Relaxed surfaces of Ba2NbVRe2O14 (R3)

Miller indices refer to the conventional cell with roughly a = 5.3 Å, c = 36.9 Å. A slab's termination, or an adsorbate's site, needn't be the most stable one. Unless it was free, the lattice is the bulk crystal's, which may come from another functional.

A (10-14) slab (6 Ba, 3 Nb, 42 O, 6 Re and 3 V atoms), relaxed in r2SCAN with the first 24 atoms held:
60
Lattice="5.3366 0 0 0 13.6985 0 0 0 28.6264" pbc="T T F"
O 1.362 2.724 12.028
O 3.969 2.728 12.036
O 1.365 12.206 12.471
O 3.971 12.206 12.471
O 4.793 6.515 12.82
Re 0 2.466 13.045
O 3.747 9.211 13.362
Ba 2.668 4.944 13.521
O 0 0.905 13.831
V 0 7.882 13.767
O 0.005 3.789 14.142
O 1 9.671 14.274
O 1.537 7.288 14.356
O 2.668 13.221 14.487
O 2.668 2.407 14.799
Nb 2.668 9.083 14.887
Ba 0 12.037 15.124
O 4.343 7.712 15.197
Re 2.668 0.841 15.588
O 3.258 10.512 15.943
O 1.301 4.807 16.163
O 4.03 4.803 16.155
O 1.303 0.587 16.599
O 4.034 0.587 16.599
O 3.312 13.56 7.061
O 0.925 0.822 8.169
Re 2.563 0.365 8.5
O 2.285 5.023 8.636
O 3.312 1.828 9.101
Ba 0.272 3.174 9.536
O 1.272 7.366 9.484
O 2.622 12.774 9.675
V 2.63 6.031 9.863
O 3.722 7.722 10.104
O 5.332 11.293 10.228
O 4.233 5.353 10.399
Nb 0.005 7.064 10.815
O 0.012 0.45 10.872
Ba 2.624 10.011 11.03
O 1.571 5.567 11.172
Re 0 12.518 11.462
O 0.556 8.499 11.922
O 2.179 8.499 16.857
Re 2.669 4.483 17.169
O 1.064 11.371 17.363
Ba 0.056 6.93 17.555
O 2.658 2.857 17.764
V 2.741 9.854 17.869
O 2.688 5.708 18.4
O 3.597 11.546 18.373
O 4.229 9.177 18.473
Nb 0.054 10.98 18.826
O 0.082 4.325 18.937
Ba 2.428 0.198 19.129
O 1.602 9.62 19.14
O 4.706 1.6 19.567
O 0.511 12.211 20.026
Re 0.135 3.057 20.144
O 1.769 2.599 20.482
O 4.727 3.596 21.573

A (10-17) slab (6 Ba, 3 Nb, 42 O, 6 Re and 3 V atoms), relaxed in r2SCAN with the first 20 atoms held:
60
Lattice="5.3366 0 0 -2.6683 16.3084 0 0 0 25.6447" pbc="T T F"
O 0 10.036 11.367
O 1.079 3.002 11.721
O 0 7.166 11.795
O 2.125 0.256 11.88
O -1.367 12.703 12.079
O 1.362 12.697 12.072
V 2.668 1.818 12.449
O 3.668 3.678 12.488
Re 0 8.72 12.527
Ba 2.668 6.182 12.711
Ba 2.668 15.223 12.956
Re 0 12.705 13.122
O 4.205 1.393 13.17
Nb 0 3.264 13.229
O -1.365 8.73 13.569
O 1.365 8.73 13.569
O 0.005 14.262 13.849
O 1.675 2.016 13.876
O 0.59 4.913 13.89
O 0 11.393 14.278
O 2.792 6.484 7.183
O 2.979 3.787 8.029
O 2.358 14.018 8.183
O 3.754 8.926 8.29
Re 2.397 5.389 8.417
O 4.038 0.224 8.493
O 0.668 5.266 8.576
O 1.128 9.825 8.71
O 1.169 0.556 8.845
Ba -0.113 2.819 9.208
V 2.711 15.261 9.154
Re 2.698 9.636 9.412
Ba 0.336 12.379 9.564
O 3.195 11.294 9.719
Nb 2.738 0.177 9.829
O 3.074 5.856 9.943
O -1.068 14.736 9.905
O 3.193 1.892 10.507
O 1.601 15.161 10.529
O 2.622 8.67 10.86
O 3.778 6.052 15.017
O 2.554 13.06 15.017
O -0.386 3.212 15.309
O 2.821 10.255 15.604
O 1.9 16.078 15.551
V 0.082 4.841 15.906
O 0.963 6.6 15.913
Ba -0.08 9.166 16.103
Ba 2.808 2.107 16.285
Re 2.504 11.832 16.274
Nb 2.748 6.179 16.523
O 1.563 4.386 16.722
O 0.96 11.636 17.019
O -1.078 16.15 17.108
O 4.271 4.906 17.191
Re 2.537 15.911 17.163
O 3.241 7.677 17.335
O -1.644 12.088 17.464
O 2.131 14.399 17.833
O 4.487 0.899 18.066
